Relaxed point defects in LaCdAsO (R-3m)

Each is one defect in a periodic cell, named by the atoms that it adds and removes. Nearby atoms may have rearranged, and its site needn't be the most stable one. Unless it was free, the lattice is the bulk crystal's, which may come from another functional.

Cd in place of one As atom (As13Cd15La14O14, charge -3), relaxed in r2SCAN:
56
Lattice="8.5293 7.3866 0 -2.1323 11.0798 0 0 4.9244 10.903" pbc="T T T"
Cd -0.01 12.294 0.943
Cd -0.043 4.942 1.038
Cd 4.346 4.922 0.957
Cd 2.098 8.534 0.969
Cd 6.369 8.661 0.96
Cd 6.411 15.929 1.011
Cd 4.297 12.335 1.052
As 0.011 2.407 1.904
As 2.199 6.083 1.911
As 4.196 9.798 1.889
As 0.032 9.858 1.898
As 2.074 13.542 1.892
As 4.293 17.285 1.894
Cd 6.394 13.526 2.072
La 2.136 3.672 3.98
La -0.009 7.368 3.957
La 4.259 7.379 3.956
La 2.131 11.071 3.982
La 6.39 11.082 3.954
La 4.259 14.749 3.957
La 6.395 18.453 3.973
O 0.084 4.823 4.625
O 6.395 8.555 4.593
O 2.161 8.65 4.584
O 0.014 12.3 4.591
O 4.168 12.262 4.616
O 2.119 16.036 4.581
O 6.415 16.109 4.628
O 0.01 7.344 6.269
O 4.234 7.391 6.288
O 2.142 11.066 6.311
O 6.363 11.115 6.278
O 4.259 14.727 6.277
O 0.065 14.762 6.301
O 6.406 18.505 6.292
La 0.007 4.913 6.89
La 2.143 8.622 6.885
La 0.001 12.305 6.907
La 4.263 12.309 6.889
La 2.145 16.007 6.883
La 6.417 16.037 6.898
La 4.285 19.682 6.892
As -0.014 9.863 8.847
As 4.279 17.248 8.841
As 6.392 20.917 8.838
As 2.132 6.161 8.968
As 4.281 9.853 8.983
As 2.125 13.535 8.991
As 6.386 13.566 8.977
Cd -0.001 7.449 9.922
Cd 2.089 11.024 9.925
Cd 6.47 11.078 9.921
Cd -0.06 14.742 9.916
Cd 4.24 14.842 9.931
Cd 2.187 18.431 9.915
Cd 6.391 18.455 10.137

Cd in place of one As atom (As13Cd15La14O14, charge -2, atomic moments summing to 0.5 μB), loosely relaxed in r2SCAN:
56
Lattice="8.5293 7.3866 0 -2.1323 11.0798 0 0 4.9244 10.903" pbc="T T T"
Cd 4.314 12.308 0.88
Cd -0.085 4.853 0.998
Cd 4.284 4.932 0.975
Cd 2.128 8.572 0.972
Cd 6.39 8.668 0.959
Cd 0.061 12.272 0.965
Cd 6.323 15.942 1.01
As 0.059 2.372 1.908
As 2.115 6.105 1.895
As -0.003 9.813 1.886
As 4.236 9.855 1.887
As 2.182 13.532 1.881
As 4.239 17.305 1.912
Cd 6.395 13.524 2.068
La 2.141 3.673 3.984
La -0.025 7.367 3.984
La 4.253 7.381 3.974
La 2.135 11.077 3.981
La 6.414 11.078 3.98
La 4.275 14.779 3.986
La 6.387 18.454 3.979
O 0.081 4.817 4.633
O 2.144 8.635 4.579
O 6.391 8.591 4.595
O 0.026 12.306 4.589
O 4.19 12.27 4.614
O 2.129 16.035 4.581
O 6.405 16.099 4.64
O 0.013 7.347 6.278
O 4.237 7.395 6.292
O 2.149 11.065 6.301
O 6.37 11.108 6.289
O 4.261 14.745 6.291
O 0.068 14.765 6.297
O 6.405 18.503 6.291
La 0.016 4.909 6.91
La 2.148 8.63 6.893
La 0.002 12.301 6.909
La 4.267 12.313 6.901
La 2.135 16.009 6.895
La 6.423 16.039 6.922
La 4.284 19.689 6.908
As 6.384 20.924 8.847
As -0.013 9.854 8.864
As 4.281 17.246 8.868
As 2.135 6.151 8.974
As 4.269 9.865 8.985
As 2.114 13.536 8.984
As 6.398 13.558 8.975
Cd 0.015 7.423 9.915
Cd 2.08 11.039 9.926
Cd 6.445 11.075 9.926
Cd -0.065 14.734 9.929
Cd 4.244 14.795 9.891
Cd 2.161 18.458 9.887
Cd 6.415 18.481 10.094

Cd in place of one La atom (As14Cd15La13O14, charge -1), loosely relaxed in r2SCAN:
56
Lattice="8.5293 7.3866 0 -2.1323 11.0798 0 0 4.9244 10.903" pbc="T T T"
Cd 4.275 12.314 0.901
Cd 0.026 4.84 1
Cd 4.344 4.983 1.017
Cd 6.385 8.611 0.964
Cd 2.051 8.654 1.007
Cd 0.014 12.32 0.975
Cd 6.403 15.98 0.951
As 4.235 9.851 1.839
As 6.417 13.502 1.841
As 2.133 6.152 1.875
As 2.164 13.559 1.855
As -0.005 2.362 2.033
As 4.375 17.273 2.05
As -0.096 9.886 2.05
Cd 6.419 18.48 3.759
La 2.171 3.703 3.993
La -0.019 7.329 3.993
La 4.215 7.414 3.996
La 2.164 11.089 4
La 6.357 11.102 3.993
La 4.253 14.721 3.997
O 0.004 4.954 4.586
O 2.162 8.606 4.593
O 5.975 8.871 4.628
O 4.26 12.3 4.597
O 0.413 12.539 4.623
O 6.381 15.495 4.647
O 2.104 15.993 4.59
O 6.417 18.471 6.052
O 4.234 7.333 6.331
O 0.081 7.393 6.328
O 2.165 11.027 6.337
O 6.423 11.147 6.326
O 4.186 14.736 6.333
O -0.049 14.819 6.326
La 6.402 8.628 6.814
La 0.008 12.308 6.82
La 6.407 16.009 6.825
La 0.01 4.944 6.899
La 2.155 8.609 6.91
La 4.263 12.319 6.927
La 2.119 16 6.904
As 4.273 17.249 8.881
As 2.129 6.171 9.022
As -0.001 9.843 8.958
As 4.299 9.881 9.009
As 2.082 13.55 9.002
As 6.383 13.57 8.971
As 6.393 20.919 8.954
Cd -0.016 7.385 9.931
Cd 2.124 11.075 9.926
Cd 6.439 11.106 9.917
Cd -0.047 14.786 9.935
Cd 4.23 14.796 9.897
Cd 6.4 18.444 9.901
Cd 2.164 18.482 9.907

Cd in place of one La atom (As14Cd15La13O14, charge -2, atomic moments summing to 0.6 μB), relaxed in r2SCAN:
56
Lattice="8.5293 7.3866 0 -2.1323 11.0798 0 0 4.9244 10.903" pbc="T T T"
Cd 4.276 12.313 0.898
Cd 0.012 4.857 0.983
Cd 4.34 4.968 0.979
Cd 2.051 8.647 0.987
Cd 6.405 8.62 0.988
Cd -0.005 12.31 0.995
Cd 6.4 16.012 0.972
As 4.24 9.851 1.83
As 2.157 13.55 1.843
As 6.408 13.525 1.835
As 2.141 6.148 1.852
As -0.003 2.41 2.009
As -0.063 9.875 2.022
As 4.325 17.262 1.995
Cd 6.408 18.463 3.836
La 2.169 3.702 3.987
La -0.02 7.332 3.986
La 4.221 7.41 3.989
La 2.163 11.087 3.999
La 6.358 11.106 3.993
La 4.255 14.73 3.993
O 0.008 4.969 4.575
O 2.169 8.589 4.577
O 5.925 8.905 4.647
O 4.262 12.309 4.587
O 0.457 12.564 4.641
O 2.095 15.983 4.581
O 6.383 15.452 4.665
O 4.235 7.302 6.321
O 0.092 7.395 6.323
O 2.185 11 6.319
O 6.441 11.169 6.32
O 4.173 14.747 6.324
O -0.062 14.834 6.323
O 6.408 18.474 6.258
La -0.007 12.311 6.832
La 6.413 16.022 6.841
La 4.282 19.705 6.824
La 0.011 4.948 6.899
La 2.157 8.605 6.9
La 4.267 12.318 6.919
La 2.117 15.996 6.9
As 0.009 9.851 8.937
As 4.292 9.859 8.94
As 2.101 13.53 8.947
As 4.269 17.245 8.903
As 2.12 6.157 9.024
As 6.39 13.567 8.969
As 6.391 20.94 8.966
Cd 2.141 11.066 9.915
Cd 6.403 11.094 9.945
Cd 4.231 14.779 9.896
Cd 2.146 18.477 9.905
Cd 6.41 18.46 9.888
Cd -0.014 7.404 9.958
Cd -0.011 14.763 9.959

One interstitial Cd atom (As32Cd33La32O32, charge +2), relaxed in r2SCAN:
129
Lattice="8.5293 -4.9244 -10.903 0 9.8487 -10.903 8.5293 4.9244 10.903" pbc="T T T"
La 8.529 4.922 -17.814
O 8.531 2.478 -17.229
O 6.413 6.152 -17.229
O 10.65 6.152 -17.229
O 8.529 4.925 -15.524
La 8.531 2.486 -14.914
La 6.413 6.155 -14.913
La 10.648 6.155 -14.914
As 8.533 0.113 -12.872
As 4.36 7.324 -12.872
As 12.703 7.323 -12.872
As 6.407 3.695 -12.843
As 10.66 3.694 -12.843
As 8.532 7.37 -12.842
Cd 8.534 -2.259 -11.983
Cd 2.307 8.518 -11.979
Cd 14.755 8.517 -11.983
Cd 6.372 1.259 -11.873
Cd 10.693 1.259 -11.872
Cd 4.274 4.886 -11.872
Cd 8.533 4.922 -11.873
Cd 12.791 4.886 -11.872
Cd 6.434 8.624 -11.874
Cd 10.629 8.624 -11.873
Cd 8.528 -4.924 -10.904
Cd 8.528 0.052 -9.944
Cd 6.403 3.704 -9.926
Cd 10.654 3.704 -9.926
Cd 4.298 7.368 -9.942
Cd 8.528 7.383 -9.926
Cd 12.758 7.369 -9.942
As 8.528 -2.46 -9.056
As 6.395 1.242 -8.981
As 10.66 1.242 -8.981
As 4.261 4.931 -8.981
As 8.528 4.932 -8.976
As 12.794 4.932 -8.981
As 2.119 8.627 -9.047
As 6.393 8.626 -8.982
As 10.662 8.626 -8.981
As 14.937 8.628 -9.048
La 6.388 -1.222 -6.9
La 10.669 -1.222 -6.902
La 4.263 2.456 -6.902
La 8.53 2.462 -6.908
La 12.796 2.456 -6.902
La 2.137 6.136 -6.904
La 6.399 6.149 -6.909
La 14.921 6.137 -6.904
La 10.66 6.151 -6.911
La 4.278 9.846 -6.905
La 8.529 9.843 -6.906
La 12.781 9.845 -6.904
O 4.268 0.001 -6.294
O 8.531 -0.012 -6.31
O 12.794 0.001 -6.294
O 2.135 3.697 -6.294
O 6.393 3.692 -6.297
O 10.67 3.693 -6.298
O 14.928 3.697 -6.294
O 4.252 7.396 -6.313
O 8.531 7.393 -6.299
O 12.811 7.396 -6.313
O 6.397 11.079 -6.296
O 10.665 11.077 -6.295
O 6.395 -1.228 -4.606
O 10.663 -1.228 -4.607
O 4.25 2.454 -4.59
O 8.529 2.457 -4.604
O 12.808 2.454 -4.59
O 2.132 6.153 -4.608
O 6.391 6.158 -4.605
O 10.667 6.158 -4.607
O 14.925 6.153 -4.608
O 4.266 9.849 -4.609
O 12.791 9.849 -4.609
O 8.529 9.862 -4.592
La 4.279 0.004 -3.998
La 8.531 0.007 -3.997
La 12.782 0.004 -3.998
La 2.139 3.712 -3.998
La 6.4 3.7 -3.994
La 10.661 3.7 -3.994
La 14.923 3.713 -3.999
La 4.264 7.394 -4.001
La 8.531 7.388 -3.995
La 12.797 7.393 -4.001
La 6.39 11.073 -4.001
La 10.671 11.072 -4
As 2.125 1.221 -1.855
As 6.399 1.225 -1.922
As 10.667 1.224 -1.922
As 14.942 1.222 -1.855
As 4.267 4.919 -1.921
As 8.532 4.919 -1.927
As 12.799 4.918 -1.921
As 6.4 8.609 -1.923
As 10.665 8.608 -1.922
As 8.532 12.31 -1.847
Cd 4.303 2.481 -0.96
Cd 8.533 2.467 -0.977
Cd 12.762 2.481 -0.96
Cd 6.407 6.147 -0.976
Cd 10.658 6.146 -0.976
Cd 8.533 9.798 -0.959
Cd 6.43 1.226 0.97
Cd 10.626 1.226 0.97
Cd 8.527 4.928 0.971
Cd 4.27 4.964 0.969
Cd 12.786 4.964 0.97
Cd 6.367 8.592 0.969
Cd 10.689 8.591 0.97
Cd 2.304 1.332 1.079
Cd 14.752 1.333 1.079
Cd 8.528 12.109 1.08
As 8.528 2.479 1.939
As 6.401 6.156 1.94
As 10.653 6.155 1.941
As 4.356 2.527 1.969
As 12.699 2.527 1.97
As 8.528 9.737 1.969
La 6.411 3.694 4.011
La 10.647 3.692 4.011
La 8.529 7.364 4.012
O 8.532 4.925 4.621
O 6.41 3.698 6.327
O 10.647 3.698 6.327
O 8.529 7.372 6.327
La 8.531 4.928 6.912

Cd in place of one As atom (As31Cd33La32O32, charge +3), relaxed in r2SCAN:
128
Lattice="8.5293 -4.9244 -10.903 0 9.8487 -10.903 8.5293 4.9244 10.903" pbc="T T T"
La 8.526 4.917 -17.798
O 8.527 2.449 -17.212
O 6.395 6.151 -17.211
O 10.663 6.151 -17.211
O 8.525 4.916 -15.468
La 8.526 2.423 -14.917
La 6.361 6.174 -14.922
La 10.693 6.174 -14.922
As 4.226 7.388 -12.861
As 12.832 7.389 -12.86
As 8.528 -0.054 -12.849
As 6.354 3.654 -12.762
As 10.701 3.654 -12.764
As 8.529 7.43 -12.761
Cd 8.529 4.918 -12.291
Cd 8.532 -2.512 -11.88
Cd 6.41 1.128 -11.912
Cd 10.648 1.126 -11.914
Cd 4.186 4.969 -11.921
Cd 12.87 4.968 -11.925
Cd 2.096 8.627 -11.888
Cd 6.294 8.648 -11.932
Cd 10.761 8.648 -11.931
Cd 14.961 8.628 -11.887
Cd 6.129 3.54 -10.056
Cd 10.933 3.531 -10.06
Cd 8.524 7.77 -10.085
Cd 8.522 -0.04 -9.959
Cd 4.223 7.401 -9.974
Cd 12.825 7.402 -9.974
Cd 8.536 4.955 -9.376
As 8.525 -2.466 -8.972
As 6.437 1.236 -8.959
As 10.611 1.233 -8.962
As 4.278 4.96 -8.985
As 12.773 4.961 -8.985
As 2.123 8.614 -8.977
As 6.363 8.567 -8.959
As 10.686 8.569 -8.957
As 14.925 8.616 -8.976
La 6.386 -1.245 -6.909
La 10.666 -1.247 -6.907
La 4.262 2.451 -6.91
La 12.79 2.451 -6.908
La 2.122 6.152 -6.897
La 14.933 6.152 -6.898
La 4.261 9.849 -6.906
La 8.526 9.834 -6.909
La 12.793 9.852 -6.903
La 8.528 2.39 -6.833
La 6.334 6.182 -6.824
La 10.72 6.182 -6.823
O 4.279 0.013 -6.309
O 8.53 0.022 -6.291
O 12.776 0.012 -6.307
O 2.152 3.702 -6.305
O 6.486 3.747 -6.311
O 10.571 3.743 -6.31
O 14.903 3.702 -6.306
O 8.528 7.261 -6.312
O 4.278 7.364 -6.288
O 12.776 7.363 -6.288
O 6.401 11.05 -6.306
O 10.654 11.051 -6.306
O 6.409 -1.258 -4.599
O 10.644 -1.26 -4.597
O 8.525 2.411 -4.558
O 4.294 2.471 -4.617
O 12.759 2.472 -4.615
O 2.115 6.173 -4.589
O 6.351 6.169 -4.551
O 14.936 6.173 -4.59
O 4.232 9.841 -4.598
O 8.525 9.798 -4.619
O 12.819 9.841 -4.596
O 10.697 6.169 -4.55
La 4.255 0.008 -4.007
La 8.527 0.002 -3.979
La 12.802 0.009 -4.005
La 2.135 3.683 -4.002
La 6.398 3.694 -3.976
La 10.656 3.694 -3.975
La 14.92 3.683 -4.003
La 4.262 7.385 -3.969
La 8.523 7.378 -3.971
La 12.792 7.385 -3.97
La 6.408 11.078 -4.002
La 10.646 11.079 -4.003
As 2.139 1.219 -1.938
As 6.397 1.239 -1.913
As 10.664 1.239 -1.912
As 14.923 1.222 -1.935
As 4.278 4.899 -1.912
As 8.529 4.909 -1.919
As 12.78 4.902 -1.91
As 6.413 8.591 -1.921
As 10.646 8.591 -1.922
As 8.529 12.289 -1.944
Cd 4.251 2.444 -0.961
Cd 12.808 2.447 -0.96
Cd 8.53 2.46 -0.955
Cd 6.402 6.139 -0.96
Cd 10.653 6.139 -0.958
Cd 8.53 9.85 -0.975
Cd 2.124 1.222 0.979
Cd 6.389 1.222 0.982
Cd 10.661 1.225 0.981
Cd 14.925 1.225 0.98
Cd 4.26 4.915 0.978
Cd 8.523 4.915 0.989
Cd 12.789 4.92 0.98
Cd 6.395 8.607 0.972
Cd 10.656 8.605 0.973
Cd 8.524 12.308 0.971
As 8.523 2.444 1.928
As 4.252 2.453 1.936
As 12.794 2.459 1.938
As 6.381 6.159 1.927
As 10.663 6.157 1.929
As 8.526 9.848 1.909
La 6.396 3.681 3.989
La 10.656 3.681 3.989
La 8.527 7.371 3.992
O 8.527 4.921 4.591
O 6.386 3.681 6.287
O 10.665 3.681 6.287
O 8.526 7.387 6.29
La 8.527 4.923 6.897
